Relaxed structures from a DFT study of Ge on Al's site next to interstitial N in AlN (P63mc)

They can include metastable forms and reference structures, such as a clean host or a free molecule. Learned potentials proposed many of the starting structures, and made any amorphous part.

A periodic cell (Al149GeN151, charge +1, net moment 1 μB), relaxed in DD-r2SCAN (23.6% exact exchange):
301
Lattice="15.468 0 0 -7.734 13.3956 0 0 0 14.8518" pbc="T T T"
Al 3.191 1.811 0.006
Al 6.194 1.788 0
Al 9.217 1.785 0.006
Al -1.564 4.469 0.009
Al 1.617 4.538 0.006
Al 7.736 4.472 0.002
Al 10.813 4.481 0.005
Al 3.099 7.15 0
Al 6.193 7.143 0.002
Al 9.282 7.146 -0.001
Al -1.553 9.821 -0.001
Al 4.607 9.77 0.006
Al 7.74 9.804 0.005
Al -6.193 12.486 0.009
Al 3.072 12.491 0.008
N 13.557 0.684 0.088
Al 12.124 1.834 0.143
Al 6.103 12.262 0.143
N 0.041 1.81 1.816
N 3.1 1.789 1.886
N 6.177 1.788 1.889
N 9.245 1.785 1.898
N -1.552 4.454 1.891
N 1.552 4.47 1.886
N 4.642 4.467 1.887
N 7.73 4.467 1.891
N 10.815 4.479 1.893
N -3.096 7.142 1.889
N -0.003 7.138 1.887
N 3.09 7.135 1.889
N 6.187 7.141 1.891
N 9.279 7.144 1.888
N -4.644 9.823 1.889
N -1.553 9.82 1.889
N 1.539 9.815 1.891
N 4.621 9.794 1.898
N 7.739 9.806 1.893
N -6.2 12.504 1.891
N -3.101 12.503 1.887
N -0.012 12.5 1.891
N 3.084 12.497 1.904
N 12.25 1.834 1.998
N 6.167 12.372 1.998
Al 13.859 0.858 2.275
Al 1.575 0.878 2.492
Al 4.646 0.888 2.483
Al 7.712 0.888 2.485
Al 10.761 0.878 2.536
Al 0.001 3.605 2.492
Al 3.103 3.578 2.481
Al 6.188 3.573 2.478
Al 9.272 3.572 2.482
Al 12.346 3.602 2.523
Al -1.551 6.255 2.476
Al 1.545 6.259 2.483
Al 4.641 6.252 2.478
Al 7.733 6.251 2.478
Al 10.82 6.259 2.481
Al -3.097 8.929 2.477
Al -0.008 8.927 2.476
Al 3.078 8.915 2.485
Al 6.182 8.923 2.482
Al 9.283 8.921 2.481
Al -4.639 11.605 2.476
Al -1.554 11.605 2.476
Al 1.53 11.6 2.479
Al 4.593 11.561 2.536
Al 7.745 11.571 2.523
N 13.924 0.895 4.272
N 1.541 0.896 4.36
N 4.635 0.892 4.367
N 7.723 0.89 4.373
N 10.802 0.879 4.406
N -0.001 3.567 4.36
N 3.094 3.573 4.363
N 6.186 3.572 4.366
N 9.278 3.571 4.371
N 12.37 3.589 4.395
N 1.543 6.248 4.367
N -1.548 6.25 4.363
N 4.639 6.251 4.366
N 7.733 6.251 4.368
N 10.824 6.253 4.37
N -3.098 8.929 4.366
N -0.006 8.927 4.365
N 3.085 8.923 4.373
N 6.184 8.929 4.371
N 9.28 8.928 4.37
N -4.642 11.609 4.363
N -1.554 11.607 4.365
N 1.534 11.602 4.369
N 4.615 11.595 4.406
N 7.746 11.598 4.395
Al -0.024 1.773 4.934
Al 12.381 1.776 4.913
Al 6.181 12.514 4.913
Al 3.094 1.79 4.951
Al 6.183 1.787 4.955
Al 9.265 1.788 4.969
Al -1.549 4.471 4.958
Al 1.55 4.465 4.951
Al 4.643 4.467 4.952
Al 7.732 4.467 4.954
Al 10.818 4.47 4.965
Al -3.097 7.144 4.954
Al -0.004 7.145 4.953
Al 3.092 7.14 4.955
Al 6.187 7.143 4.954
Al 9.279 7.144 4.957
Al -4.643 9.821 4.954
Al -1.551 9.821 4.952
Al 1.539 9.819 4.955
Al 4.634 9.809 4.969
Al 7.733 9.813 4.965
Al -6.184 12.498 4.958
Al -3.096 12.5 4.953
Al -0.009 12.499 4.955
Al 3.073 12.491 4.977
N -0.003 1.785 6.833
N 3.097 1.789 6.835
N 6.187 1.788 6.843
N 12.38 1.781 6.826
N -1.545 4.47 6.841
N 1.551 4.468 6.835
N 4.643 4.467 6.839
N 7.734 4.467 6.843
N -3.094 7.144 6.844
N -0.002 7.144 6.841
N 3.094 7.144 6.843
N 6.189 7.144 6.843
N 9.281 7.145 6.847
N -4.642 9.824 6.844
N -1.549 9.822 6.842
N 1.543 9.822 6.845
N -6.183 12.503 6.841
N -3.095 12.502 6.841
N -0.004 12.501 6.845
N 6.185 12.51 6.826
N 9.274 1.79 6.853
N 10.823 4.468 6.85
N 4.64 9.816 6.853
N 7.733 9.819 6.85
N 3.084 12.497 6.857
Al 1.555 0.892 7.407
Al 4.644 0.892 7.421
Al 7.731 0.891 7.429
Al 10.826 0.893 7.414
Al 13.917 0.891 7.42
Al 0.002 3.58 7.407
Al 3.099 3.576 7.417
Al 6.19 3.574 7.425
Al 9.278 3.575 7.433
Al 12.374 3.57 7.41
Al -1.548 6.255 7.427
Al 1.547 6.256 7.421
Al 4.643 6.253 7.425
Al 7.734 6.252 7.429
Al 10.827 6.253 7.432
Al -3.095 8.93 7.427
Al -0.003 8.931 7.427
Al 3.09 8.93 7.429
Al 6.188 8.927 7.433
Al 9.281 8.93 7.432
Al -4.638 11.608 7.427
Al -1.549 11.608 7.427
Al 1.54 11.606 7.434
Al 4.639 11.608 7.414
Al 7.732 11.611 7.41
N 1.57 0.89 9.295
N 4.651 0.892 9.31
N 7.736 0.891 9.317
N 10.826 0.893 9.308
N 13.93 0.899 9.332
N 0.009 3.595 9.295
N 3.103 3.578 9.307
N 6.193 3.575 9.315
N 9.284 3.575 9.322
N 12.376 3.575 9.307
N -1.547 6.254 9.319
N 1.551 6.262 9.31
N 4.645 6.256 9.315
N 7.736 6.253 9.319
N 10.829 6.252 9.323
N -3.094 8.931 9.318
N -0.002 8.931 9.317
N 3.092 8.934 9.317
N 6.19 8.932 9.322
N 9.282 8.932 9.323
N -4.639 11.609 9.319
N -1.547 11.608 9.317
N 1.544 11.608 9.322
N 4.639 11.609 9.308
N 7.737 11.611 9.307
Al 0.039 1.809 9.83
Al 3.114 1.793 9.879
Al 6.195 1.789 9.894
Al 9.28 1.787 9.895
Al 12.359 1.794 9.875
Al -1.548 4.469 9.887
Al 1.563 4.48 9.879
Al 4.651 4.472 9.894
Al 7.738 4.468 9.901
Al 10.83 4.466 9.901
Al -3.093 7.147 9.901
Al 0.001 7.148 9.896
Al 6.192 7.147 9.901
Al 9.282 7.145 9.902
Al 3.1 7.15 9.894
Al -4.639 9.823 9.901
Al -1.548 9.823 9.9
Al 1.545 9.823 9.901
Al 4.64 9.823 9.895
Al 7.736 9.826 9.901
Al -6.185 12.501 9.887
Al -3.09 12.503 9.896
Al -0.002 12.501 9.901
Al 3.092 12.502 9.895
Al 6.186 12.486 9.875
N 0.076 1.831 11.705
N 3.125 1.799 11.773
N 6.197 1.792 11.784
N 9.282 1.788 11.785
N 12.373 1.783 11.778
N -1.543 4.459 11.793
N 1.574 4.487 11.773
N 4.655 4.474 11.787
N 7.742 4.469 11.793
N 10.838 4.46 11.798
N -3.091 7.144 11.793
N 0 7.144 11.79
N 6.194 7.15 11.793
N 9.284 7.147 11.793
N 3.103 7.151 11.784
N -4.64 9.827 11.793
N -1.549 9.823 11.791
N 1.544 9.823 11.792
N 4.642 9.824 11.785
N 7.734 9.836 11.798
N -6.192 12.51 11.793
N -3.094 12.504 11.79
N -0.002 12.501 11.792
N 3.092 12.502 11.792
N 6.183 12.504 11.778
Al 13.978 0.926 12.13
Al 1.588 0.905 12.305
Al 0.031 3.602 12.305
Al 4.662 0.894 12.361
Al 7.735 0.891 12.368
Al 10.818 0.889 12.374
Al 3.115 3.585 12.358
Al 6.198 3.575 12.37
Al 9.283 3.57 12.374
Al 12.377 3.56 12.381
Al -1.546 6.253 12.37
Al 1.558 6.271 12.361
Al 4.648 6.26 12.37
Al 7.738 6.254 12.375
Al 10.829 6.251 12.372
Al -3.094 8.931 12.374
Al -0.003 8.932 12.373
Al 3.092 8.933 12.368
Al 6.186 8.934 12.374
Al 9.281 8.933 12.372
Al -4.639 11.61 12.37
Al -1.548 11.607 12.373
Al 1.542 11.607 12.377
Al 4.632 11.604 12.374
Al 7.724 11.619 12.381
N 14.343 1.137 13.959
N 1.652 0.915 14.24
N 0.071 3.653 14.24
N 4.667 0.887 14.254
N 7.708 0.884 14.259
N 10.734 0.884 14.262
N 12.37 3.544 14.285
N 3.113 3.584 14.261
N 6.194 3.573 14.265
N 9.278 3.571 14.271
N -1.547 6.238 14.265
N 1.554 6.278 14.254
N 4.644 6.258 14.265
N 7.737 6.254 14.267
N 10.829 6.253 14.263
N -3.098 8.929 14.265
N -0.011 8.926 14.265
N 3.072 8.914 14.259
N 6.184 8.93 14.271
N 9.282 8.932 14.263
N 4.585 11.534 14.262
N -4.652 11.616 14.265
N -1.557 11.603 14.265
N 1.53 11.601 14.269
N 7.707 11.621 14.285
Ge 0.259 1.936 14.839
Al 4.664 4.479 14.85
Al -0.003 7.148 14.848
Al -3.092 12.499 14.848
Al -3.095 7.146 14.85
Al -4.641 9.822 14.85
Al 1.535 9.817 14.85
Al -0.012 12.496 14.85

A periodic cell (Al149GeN151), relaxed in DD-r2SCAN (23.6% exact exchange):
301
Lattice="15.468 0 0 -7.734 13.3956 0 0 0 14.8518" pbc="T T T"
Al -0.003 1.785 -0.001
Al 9.278 1.785 0.002
Al 12.371 1.785 0.002
Al -1.55 4.464 -0.001
Al 10.826 4.463 0.003
Al -3.092 7.146 -0.001
Al -4.635 9.827 0.004
Al -1.544 9.824 -0.001
Al -6.186 12.504 -0.001
Al -3.092 12.505 -0.001
Al 0 12.503 0
Al 3.091 12.502 0.002
Al 6.184 12.503 0.003
N 4.624 4.414 1.806
N 3.041 7.156 1.806
N -0.006 1.781 1.889
N 3.086 1.773 1.877
N 6.186 1.786 1.887
N 9.278 1.789 1.895
N 12.37 1.784 1.892
N -1.555 4.463 1.889
N 1.542 4.463 1.882
N 7.725 4.473 1.893
N 10.821 4.465 1.894
N -3.097 7.148 1.888
N -0.016 7.145 1.877
N 6.165 7.132 1.902
N 9.279 7.149 1.892
N -4.636 9.827 1.895
N -1.546 9.826 1.89
N 1.546 9.823 1.887
N 4.642 9.812 1.893
N 7.737 9.821 1.891
N -6.186 12.498 1.888
N -3.091 12.503 1.89
N 0.002 12.504 1.891
N 3.094 12.499 1.895
N 6.183 12.498 1.894
Al 4.571 6.212 2.308
Al 7.731 6.258 2.45
Al 6.191 8.925 2.449
Al 1.542 0.89 2.472
Al 4.635 0.895 2.471
Al 7.73 0.895 2.474
Al 10.824 0.891 2.476
Al 13.916 0.891 2.476
Al -0.005 3.57 2.473
Al 3.083 3.556 2.477
Al 6.165 3.577 2.459
Al 9.272 3.575 2.476
Al 12.37 3.57 2.476
Al -1.552 6.25 2.472
Al 1.528 6.251 2.477
Al 10.832 6.251 2.467
Al -3.088 8.932 2.475
Al -0.001 8.926 2.471
Al 3.086 8.91 2.459
Al 9.289 8.936 2.474
Al -4.637 11.614 2.475
Al -1.545 11.611 2.473
Al 1.546 11.606 2.474
Al 4.638 11.602 2.477
Al 7.735 11.614 2.467
N 4.176 5.983 4.07
N 1.53 0.877 4.361
N 4.639 0.891 4.364
N 7.73 0.899 4.364
N 10.822 0.89 4.367
N 13.91 0.887 4.367
N 3.043 3.493 4.365
N -0.022 3.56 4.362
N 6.172 3.595 4.355
N 9.265 3.588 4.371
N 12.363 3.566 4.367
N -1.57 6.246 4.361
N 1.452 6.248 4.366
N 10.851 6.247 4.359
N 7.813 6.293 4.37
N -3.085 8.933 4.368
N -0.003 8.931 4.364
N 3.105 8.906 4.355
N 9.304 8.944 4.375
N 6.262 8.979 4.37
N -4.634 11.616 4.368
N -1.543 11.612 4.364
N 1.55 11.604 4.364
N 4.645 11.589 4.371
N 7.742 11.633 4.359
Al -0.008 1.78 4.948
Al 6.181 1.795 4.945
Al 9.276 1.79 4.948
Al -1.556 4.462 4.948
Al 1.53 4.456 4.94
Al 1.551 9.814 4.945
Al 0.003 12.505 4.948
Al 3.094 12.497 4.948
Al 3.073 1.753 4.959
Al 12.369 1.783 4.951
Al 4.586 4.414 4.966
Al 7.714 4.469 4.967
Al 10.826 4.464 4.953
Al -3.083 7.147 4.953
Al -0.039 7.144 4.959
Al 3.022 7.124 4.966
Al 9.374 7.169 4.97
Al -4.614 9.839 4.957
Al -1.539 9.83 4.951
Al 4.633 9.805 4.967
Al 7.802 9.892 4.97
Al -6.18 12.511 4.953
Al -3.084 12.507 4.951
Al 6.185 12.503 4.953
Ge 6.461 7.303 5.116
N 4.961 6.438 5.205
N -0.008 1.778 6.841
N 3.081 1.762 6.849
N 6.193 1.786 6.837
N 9.28 1.79 6.839
N 12.369 1.784 6.842
N -1.558 4.463 6.841
N 1.529 4.456 6.84
N 10.825 4.468 6.845
N -3.087 7.15 6.844
N -0.027 7.146 6.85
N -4.626 9.832 6.847
N -1.542 9.829 6.841
N 1.549 9.829 6.837
N -6.18 12.506 6.844
N -3.087 12.505 6.841
N 0.004 12.505 6.839
N 3.096 12.501 6.839
N 6.188 12.5 6.845
N 4.608 4.386 6.868
N 7.73 4.486 6.852
N 3.008 7.157 6.868
N 9.33 7.155 6.852
N 4.656 9.811 6.852
N 7.767 9.862 6.852
N 6.38 7.256 6.98
Al 4.66 6.263 7.204
Al 1.54 0.891 7.433
Al 4.641 0.896 7.424
Al 7.734 0.894 7.423
Al 10.825 0.892 7.425
Al 13.915 0.893 7.428
Al -0.011 3.566 7.421
Al 3.068 3.551 7.437
Al 6.175 3.569 7.434
Al 9.28 3.571 7.428
Al 12.371 3.568 7.428
Al -1.553 6.247 7.433
Al 1.515 6.241 7.437
Al 10.857 6.25 7.443
Al -3.082 8.934 7.431
Al 0.003 8.93 7.424
Al 3.084 8.922 7.435
Al 9.302 8.943 7.445
Al -4.632 11.618 7.431
Al -1.542 11.613 7.426
Al 1.547 11.61 7.423
Al 4.638 11.611 7.428
Al 7.747 11.637 7.443
Al 7.828 6.245 7.508
Al 6.228 9.016 7.508
N 4.661 6.264 9.226
N 1.542 0.892 9.322
N 4.642 0.894 9.315
N 7.735 0.893 9.315
N 10.825 0.892 9.316
N 13.916 0.891 9.319
N -0.012 3.566 9.313
N 3.081 3.567 9.325
N 6.197 3.572 9.322
N 9.283 3.571 9.318
N 12.37 3.57 9.319
N -1.551 6.248 9.322
N 1.535 6.244 9.325
N 10.836 6.252 9.33
N -3.089 8.932 9.321
N 0.001 8.932 9.315
N 3.097 8.94 9.322
N 9.287 8.935 9.333
N -4.638 11.613 9.321
N -1.544 11.612 9.317
N 1.547 11.611 9.315
N 4.64 11.613 9.318
N 7.738 11.617 9.33
N 7.766 6.247 9.367
N 6.199 8.961 9.367
Al -0.005 1.785 9.903
Al 3.093 1.785 9.899
Al 6.187 1.786 9.899
Al 9.28 1.785 9.902
Al 12.371 1.785 9.903
Al -1.551 4.462 9.903
Al 1.536 4.459 9.896
Al 4.639 4.488 9.851
Al 7.739 4.457 9.918
Al 10.828 4.463 9.909
Al -3.087 7.147 9.911
Al -0.002 7.145 9.899
Al 3.112 7.132 9.851
Al 6.183 7.143 9.877
Al 9.3 7.152 9.933
Al -4.631 9.83 9.909
Al -1.542 9.826 9.902
Al 1.546 9.824 9.899
Al 4.635 9.833 9.918
Al 7.75 9.837 9.933
Al -6.182 12.508 9.911
Al -3.089 12.506 9.902
Al 0.002 12.504 9.901
Al 3.092 12.504 9.902
Al 6.186 12.505 9.909
N -0.005 1.784 11.793
N 3.093 1.778 11.786
N 6.187 1.782 11.787
N 9.28 1.786 11.794
N 12.371 1.785 11.794
N -1.552 4.463 11.793
N 1.535 4.459 11.78
N 4.639 4.47 11.764
N 7.739 4.463 11.801
N 10.826 4.465 11.799
N -3.094 7.146 11.799
N -0.008 7.148 11.786
N 3.097 7.141 11.764
N 6.187 7.145 11.782
N 9.288 7.15 11.815
N -4.636 9.826 11.798
N -1.546 9.826 11.792
N 1.543 9.826 11.787
N 4.641 9.829 11.801
N 7.742 9.828 11.815
N -6.186 12.502 11.799
N -3.092 12.502 11.792
N 0.001 12.504 11.792
N 3.093 12.503 11.794
N 6.186 12.502 11.799
Al 3.088 3.571 12.345
Al 1.542 6.248 12.345
Al 1.545 0.895 12.375
Al 4.64 0.893 12.373
Al 7.733 0.893 12.376
Al 10.825 0.892 12.379
Al 13.918 0.893 12.38
Al -0.004 3.57 12.376
Al 6.184 3.571 12.354
Al 9.281 3.57 12.383
Al 12.373 3.57 12.38
Al -1.547 6.25 12.376
Al 10.832 6.25 12.386
Al 4.638 6.251 12.355
Al 7.732 6.253 12.372
Al -3.09 8.933 12.38
Al -0.001 8.931 12.373
Al 3.09 8.929 12.354
Al 6.187 8.929 12.372
Al 9.289 8.936 12.391
Al -4.637 11.613 12.38
Al -1.545 11.611 12.376
Al 1.546 11.609 12.376
Al 4.638 11.612 12.383
Al 7.734 11.615 12.386
N 3.077 3.562 14.231
N 6.192 3.565 14.242
N 1.53 6.243 14.231
N 3.09 8.939 14.242
N 1.541 0.89 14.264
N 4.639 0.893 14.262
N 7.734 0.892 14.267
N 10.824 0.892 14.271
N 13.916 0.891 14.27
N -0.007 3.568 14.266
N 9.279 3.572 14.274
N 12.37 3.57 14.27
N -1.553 6.248 14.264
N 4.633 6.248 14.255
N 10.827 6.25 14.275
N 7.731 6.253 14.27
N -3.092 8.932 14.27
N -0.001 8.93 14.262
N 6.187 8.927 14.27
N 9.285 8.933 14.278
N -4.639 11.611 14.27
N -1.546 11.61 14.267
N 1.546 11.61 14.267
N 4.639 11.609 14.274
N 7.732 11.611 14.275
Al 3.088 1.785 14.841
Al 6.185 1.786 14.846
Al 4.629 4.437 14.796
Al 1.544 4.464 14.839
Al 7.727 4.463 14.844
Al -0.004 7.141 14.841
Al 3.063 7.149 14.796
Al 6.18 7.141 14.837
Al 9.282 7.146 14.849
Al 1.545 9.823 14.846
Al 4.634 9.819 14.844
Al 7.736 9.825 14.849

A periodic cell (Al149GeN151, charge -2), relaxed in DD-r2SCAN (23.6% exact exchange):
301
Lattice="15.468 0 0 -7.734 13.3956 0 0 0 14.8518" pbc="T T T"
Al 6.183 1.787 0.001
Al 9.282 1.79 0.012
Al 12.376 1.787 0.001
Al 7.725 4.459 0.005
Al 3.092 7.141 0.001
Al 6.177 7.14 0.005
Al 1.569 9.828 0.022
Al 4.644 9.824 0.012
Al 0.014 12.52 0.022
Al 3.099 12.506 0.005
Al 6.188 12.505 0.001
N -3.09 7.137 1.836
N -4.645 9.831 1.836
N -1.529 9.834 1.841
N -0.001 1.786 1.883
N 3.092 1.789 1.884
N 6.189 1.79 1.894
N 9.284 1.788 1.903
N 12.376 1.784 1.893
N -1.545 4.444 1.868
N 10.827 4.448 1.868
N 1.548 4.463 1.884
N 4.639 4.465 1.892
N 7.731 4.459 1.894
N 0.02 7.141 1.878
N 3.097 7.145 1.894
N 6.18 7.146 1.894
N 9.262 7.134 1.851
N 1.566 9.833 1.907
N 4.643 9.826 1.903
N 7.718 9.832 1.868
N -6.205 12.516 1.868
N -3.087 12.522 1.878
N 0.017 12.515 1.907
N 3.1 12.507 1.897
N 6.185 12.506 1.893
Al -1.535 6.241 2.401
Al 10.816 6.246 2.404
Al -3.085 8.936 2.369
Al 0.003 8.934 2.437
Al 9.27 8.924 2.404
Al -4.644 11.626 2.401
Al -1.543 11.611 2.437
Al 1.544 0.895 2.467
Al 4.64 0.9 2.473
Al 7.737 0.901 2.486
Al 10.831 0.896 2.482
Al 13.922 0.894 2.476
Al 0 3.57 2.467
Al 3.092 3.572 2.473
Al 6.188 3.574 2.48
Al 9.286 3.578 2.482
Al 12.37 3.575 2.469
Al 1.552 6.249 2.473
Al 4.642 6.252 2.48
Al 7.733 6.251 2.469
Al 3.102 8.93 2.486
Al 6.195 8.933 2.482
Al 1.556 11.616 2.486
Al 4.644 11.612 2.482
Al 7.734 11.605 2.469
N -1.506 6.227 4.272
N 10.811 6.246 4.28
N -3.085 8.936 4.265
N 0.003 8.934 4.341
N 9.267 8.919 4.28
N -1.543 11.611 4.341
N -4.642 11.658 4.272
N 1.545 0.901 4.357
N 4.644 0.903 4.361
N 7.737 0.899 4.376
N 10.83 0.896 4.371
N 13.921 0.894 4.368
N 0.005 3.568 4.357
N 3.095 3.573 4.364
N 6.188 3.574 4.369
N 9.288 3.581 4.373
N 12.369 3.581 4.361
N 7.728 6.249 4.352
N 1.557 6.25 4.361
N 4.642 6.252 4.369
N 3.099 8.931 4.376
N 6.197 8.933 4.373
N 1.552 11.613 4.374
N 4.643 11.611 4.371
N 7.738 11.602 4.361
Al -3.079 7.109 4.757
Al -4.664 9.854 4.757
Al 0.001 1.787 4.949
Al 3.093 1.786 4.948
Al -1.545 4.468 4.928
Al 1.546 4.466 4.948
Al -0.001 7.143 4.919
Al 9.288 7.149 4.933
Al -1.552 9.821 4.873
Al 1.546 9.823 4.946
Al -6.184 12.504 4.928
Al -3.096 12.503 4.919
Al -0.001 12.503 4.946
Al 6.188 1.791 4.955
Al 9.287 1.799 4.959
Al 12.375 1.798 4.954
Al 4.642 4.467 4.954
Al 7.739 4.473 4.956
Al 10.829 4.504 4.977
Al 3.097 7.143 4.955
Al 6.196 7.145 4.956
Al 4.654 9.823 4.959
Al 7.768 9.806 4.977
Al 3.099 12.506 4.959
Al 6.197 12.498 4.954
N -3.006 7.083 6.581
N -4.65 9.931 6.581
N 0.001 1.787 6.839
N 3.093 1.784 6.838
N 6.185 1.784 6.843
N 9.286 1.797 6.844
N 12.374 1.798 6.843
N -1.54 4.463 6.819
N 1.545 4.467 6.838
N 4.636 4.463 6.843
N 7.728 4.461 6.844
N 3.091 7.144 6.843
N 6.18 7.142 6.844
N 9.255 7.13 6.798
N 0.01 7.153 6.816
N -1.592 9.798 6.818
N 1.532 9.825 6.838
N 4.652 9.823 6.844
N -6.186 12.51 6.819
N -3.081 12.508 6.816
N -0.006 12.49 6.838
N 3.096 12.505 6.847
N 6.197 12.498 6.843
N 10.836 4.533 6.862
N 7.797 9.798 6.862
Ge -3.2 8.87 7.14
Al 1.544 0.886 7.422
Al 4.64 0.886 7.426
Al 7.737 0.896 7.422
Al 10.83 0.902 7.43
Al 13.921 0.893 7.422
Al -0.008 3.574 7.422
Al 3.089 3.57 7.425
Al 6.188 3.572 7.43
Al 9.302 3.609 7.433
Al 12.356 3.605 7.426
Al -1.541 6.254 7.381
Al 1.54 6.255 7.426
Al 4.64 6.253 7.43
Al 7.743 6.257 7.424
Al -0.006 8.921 7.445
Al 3.098 8.932 7.422
Al 6.229 8.931 7.433
Al -4.636 11.614 7.381
Al -1.559 11.609 7.445
Al 1.547 11.61 7.432
Al 4.649 11.608 7.43
Al 7.753 11.578 7.426
Al 10.858 6.449 7.557
Al 9.467 8.859 7.557
N -4.219 8.281 8.433
N 1.544 0.872 9.311
N 4.631 0.861 9.317
N 7.73 0.893 9.309
N 10.828 0.891 9.321
N 13.919 0.893 9.311
N 9.253 3.533 9.321
N -0.02 3.581 9.311
N 3.078 3.564 9.314
N 6.166 3.554 9.319
N 12.367 3.558 9.319
N 4.614 6.243 9.319
N 7.687 6.225 9.319
N -1.609 6.296 9.265
N 1.513 6.26 9.317
N 3.091 8.928 9.309
N 6.139 8.926 9.321
N 0.031 8.956 9.323
N -4.634 11.534 9.265
N -1.51 11.624 9.323
N 1.556 11.615 9.324
N 4.638 11.612 9.321
N 7.718 11.611 9.319
N 10.731 6.121 9.441
N 9.119 8.913 9.441
Al -0.003 1.785 9.891
Al 3.087 1.768 9.892
Al 6.175 1.768 9.898
Al 9.272 1.774 9.902
Al 12.379 1.785 9.9
Al 7.721 4.449 9.899
Al 10.799 4.401 9.944
Al -1.583 4.506 9.885
Al 1.528 4.469 9.892
Al 4.627 4.458 9.898
Al 3.071 7.144 9.898
Al 6.167 7.142 9.899
Al 9.231 7.116 9.948
Al -0.06 7.168 9.901
Al -3.216 7.271 9.865
Al -4.592 9.654 9.865
Al 1.571 9.827 9.912
Al 4.625 9.823 9.902
Al 7.664 9.832 9.944
Al -3.103 12.439 9.901
Al -6.17 12.452 9.885
Al 0.015 12.523 9.912
Al 3.1 12.507 9.909
Al 6.189 12.508 9.9
Al -1.403 9.907 10.103
N -2.895 9.046 10.233
N -0.002 1.785 11.782
N 3.09 1.785 11.783
N 6.182 1.78 11.792
N 9.281 1.781 11.795
N 12.377 1.779 11.792
N 7.717 4.449 11.796
N 10.808 4.408 11.832
N -1.544 4.458 11.779
N 1.543 4.463 11.783
N 4.629 4.459 11.791
N 3.085 7.143 11.792
N 6.164 7.138 11.796
N 9.239 7.121 11.839
N -0.007 7.153 11.796
N 1.599 9.828 11.8
N 4.635 9.827 11.795
N 7.674 9.836 11.832
N -6.193 12.51 11.779
N -3.09 12.493 11.796
N 0.03 12.546 11.8
N 3.1 12.507 11.8
N 6.182 12.509 11.792
N -3.121 7.047 11.861
N -4.739 9.849 11.861
N -1.337 9.945 12.005
Al -3.045 8.959 12.118
Al 1.542 0.889 12.36
Al 4.632 0.885 12.365
Al 7.74 0.911 12.386
Al 10.829 0.896 12.379
Al 13.921 0.893 12.372
Al -0.006 3.571 12.36
Al 3.085 3.568 12.369
Al 6.174 3.565 12.375
Al 9.264 3.558 12.389
Al 12.376 3.569 12.374
Al -1.57 6.249 12.374
Al 1.535 6.249 12.365
Al 4.627 6.244 12.375
Al 7.707 6.236 12.384
Al 10.809 6.222 12.369
Al 0.078 8.93 12.443
Al 3.112 8.927 12.386
Al 6.166 8.924 12.389
Al 9.246 8.93 12.369
Al -4.655 11.592 12.374
Al 1.551 11.612 12.384
Al 4.643 11.61 12.379
Al 7.731 11.613 12.374
Al -1.509 11.678 12.443
N -3.077 8.94 14.205
N 1.543 0.9 14.254
N 4.637 0.907 14.259
N 7.738 0.905 14.279
N 10.827 0.895 14.274
N 13.92 0.893 14.266
N 0.003 3.566 14.254
N 3.09 3.571 14.261
N 6.177 3.568 14.268
N 9.265 3.563 14.277
N 12.379 3.563 14.263
N -1.526 6.237 14.273
N 1.556 6.242 14.259
N 4.632 6.245 14.268
N 7.704 6.235 14.272
N 10.805 6.232 14.274
N 0.053 8.913 14.317
N 3.106 8.928 14.279
N 6.171 8.922 14.277
N 9.252 8.921 14.274
N -4.642 11.636 14.273
N 1.552 11.613 14.279
N 4.642 11.609 14.274
N 7.727 11.619 14.263
N -1.536 11.665 14.317
Al -0.001 1.786 14.843
Al 3.089 1.787 14.842
Al -1.546 4.458 14.835
Al 1.545 4.461 14.842
Al 10.824 4.457 14.833
Al 0.012 7.132 14.848
Al 9.264 7.135 14.818
Al -3.098 7.161 14.76
Al -4.628 9.812 14.76
Al -1.541 9.827 14.764
Al 7.725 9.825 14.834
Al -6.194 12.508 14.835
Al -3.098 12.52 14.848
Al 4.635 4.462 14.85
